Relaxed structures from a DFT study of Mg on Si's site next to a vacancy of C in SiC (P63mc); 4H polytype, on the hexagonal site of C and the quasi-cubic site of Si

They can include metastable forms, forms that only their symmetry keeps from distorting, and reference structures, such as a clean host or a free molecule. Many lattices were held, and may come from another functional. Learned potentials proposed many of the starting structures, and made any amorphous part.

A supercell with the defect (79 C, 1 Mg and 79 Si atoms, charge -1, net moment 1 μB), relaxed in HSE06:
159
Lattice="-6.1558 10.6622 0 7.6948 -2.6655 -10.0772 -12.3116 -5.3311 0" pbc="T T T"
Si -3.074 -0.017 -10.075
Si -0.004 0.009 -10.074
Si 1.505 2.667 -10.075
Si -4.555 2.624 -10.021
Si -1.603 2.628 -10.022
C -6.159 -5.331 -8.189
C -3.08 -5.333 -8.189
C -7.698 -2.665 -8.19
C -4.618 -2.664 -8.191
C -1.536 -2.668 -8.19
C 1.542 -2.672 -8.194
C 4.616 -2.672 -8.194
C -9.229 0 -8.186
C -6.154 0.002 -8.189
C -3.074 0 -8.186
C -0.001 0.002 -8.185
C 3.074 -0.001 -8.192
C -10.77 2.664 -8.19
C -7.688 2.667 -8.19
C 1.531 2.668 -8.186
C -6.151 5.328 -8.19
C -0.001 5.329 -8.185
C -4.614 2.66 -8.149
C -1.54 2.662 -8.15
C -3.076 5.306 -8.044
Si -4.619 -6.223 -7.565
Si -6.159 -3.555 -7.563
Si -3.077 -3.555 -7.564
Si 0.009 -3.561 -7.564
Si -7.695 -0.889 -7.558
Si -4.616 -0.887 -7.561
Si -1.537 -0.893 -7.557
Si 1.54 -0.901 -7.563
Si 4.611 -0.901 -7.569
Si -9.232 1.778 -7.562
Si 3.072 1.774 -7.564
Si -7.687 4.447 -7.564
Si 1.533 4.448 -7.559
Si -3.077 7.072 -7.564
Si -0.006 7.103 -7.563
Si -6.158 1.776 -7.549
Si -3.078 1.775 -7.53
Si 0.002 1.773 -7.545
Si -4.601 4.454 -7.53
Si -1.555 4.456 -7.53
C -7.698 -6.221 -5.671
C -9.238 -3.556 -5.67
C -6.156 -3.552 -5.67
C -3.079 -3.551 -5.671
C -10.77 -0.889 -5.66
C -7.694 -0.89 -5.666
C -4.617 -0.878 -5.674
C -1.539 -0.888 -5.664
C 1.538 -0.889 -5.662
C -12.313 1.775 -5.661
C -9.234 1.776 -5.664
C -6.163 1.778 -5.66
C 0.001 1.773 -5.652
C -10.775 4.44 -5.67
C -7.697 4.442 -5.669
C -6.152 7.105 -5.666
C -3.077 7.12 -5.65
C -3.079 1.781 -5.647
C -4.637 4.435 -5.63
C -1.522 4.433 -5.63
Si -6.158 -5.332 -5.058
Si -4.616 -2.653 -5.05
Si -9.235 5.333 -5.057
Si -10.772 -2.666 -5.037
Si -7.698 -2.669 -5.047
Si -1.532 -2.669 -5.046
Si -12.308 -0.001 -5.03
Si -9.23 -0.001 -5.039
Si -6.156 0.006 -5.042
Si -3.077 0.006 -5.038
Si 0.001 -0.003 -5.034
Si 3.079 -0.001 -5.042
Si -10.774 2.664 -5.045
Si -7.697 2.67 -5.04
Si -4.624 2.668 -5.025
Si -1.534 2.667 -5.024
Si -6.161 5.332 -5.03
Si -3.079 5.332 -5.048
Si -4.612 7.996 -5.037
Si -1.541 7.998 -5.041
C -7.701 -2.673 -3.17
C -4.616 -2.623 -3.172
C -6.157 0.015 -3.167
C -3.076 0.014 -3.164
C -10.77 2.665 -3.153
C -12.315 5.324 -3.169
C -9.229 5.328 -3.171
C -7.688 7.991 -3.168
C -9.226 -5.33 -3.147
C -10.774 -2.667 -3.148
C -12.307 0.003 -3.14
C -9.23 -0.002 -3.147
C 0.001 -0.003 -3.144
C -13.843 2.668 -3.147
C -7.7 2.672 -3.15
C -4.621 2.667 -3.138
C -1.539 2.666 -3.138
C -6.167 5.337 -3.137
C -3.08 5.334 -3.146
C -4.614 7.998 -3.146
Si -10.77 6.247 -2.614
Si -10.768 -4.444 -2.519
Si -7.678 -4.438 -2.522
Si -12.312 -1.777 -2.515
Si -9.23 -1.783 -2.515
Si -6.18 -1.756 -2.517
Si -3.05 -1.756 -2.515
Si -13.851 0.89 -2.52
Si -10.768 0.887 -2.517
Si -7.691 0.893 -2.517
Si -4.616 0.886 -2.519
Si -1.539 0.889 -2.51
Si -15.384 3.554 -2.52
Si -12.304 3.556 -2.526
Si -9.237 3.56 -2.528
Si -6.16 3.559 -2.517
Si -3.079 3.556 -2.517
Si -7.711 6.228 -2.519
Si -4.62 6.222 -2.518
Si -6.155 8.88 -2.513
C -6.296 -1.707 -0.698
C -9.088 8.955 -0.697
C -10.749 -4.445 -0.622
C -12.318 -1.773 -0.62
C -9.261 -1.788 -0.62
C -13.853 0.894 -0.622
C -10.772 0.883 -0.621
C -7.706 0.916 -0.622
C -4.615 0.888 -0.626
C -1.522 0.91 -0.617
C -12.289 3.549 -0.628
C -15.37 3.555 -0.623
C -9.256 3.559 -0.631
C -6.165 3.561 -0.62
C -3.083 3.558 -0.621
C -13.778 6.219 -0.622
C -7.765 6.224 -0.619
C -4.635 6.222 -0.62
C -6.121 8.876 -0.618
Mg -10.77 7.869 -0.087
Si -10.782 -2.667 -0.002
Si -7.686 -2.644 -0.013
Si -12.314 -0.002 -0.003
Si -9.229 -0.008 -0.005
Si -6.16 -0.019 -0.018
Si -3.066 -0.022 -0.019
Si -16.915 2.667 0
Si -13.845 2.667 0
Si -4.622 2.658 -0.006
Si -1.541 2.67 -0.003
Si -15.356 5.329 -0.001
Si -3.09 5.33 -0.002
Si -7.701 8.022 -0.011
Si -6.149 10.657 -0.006
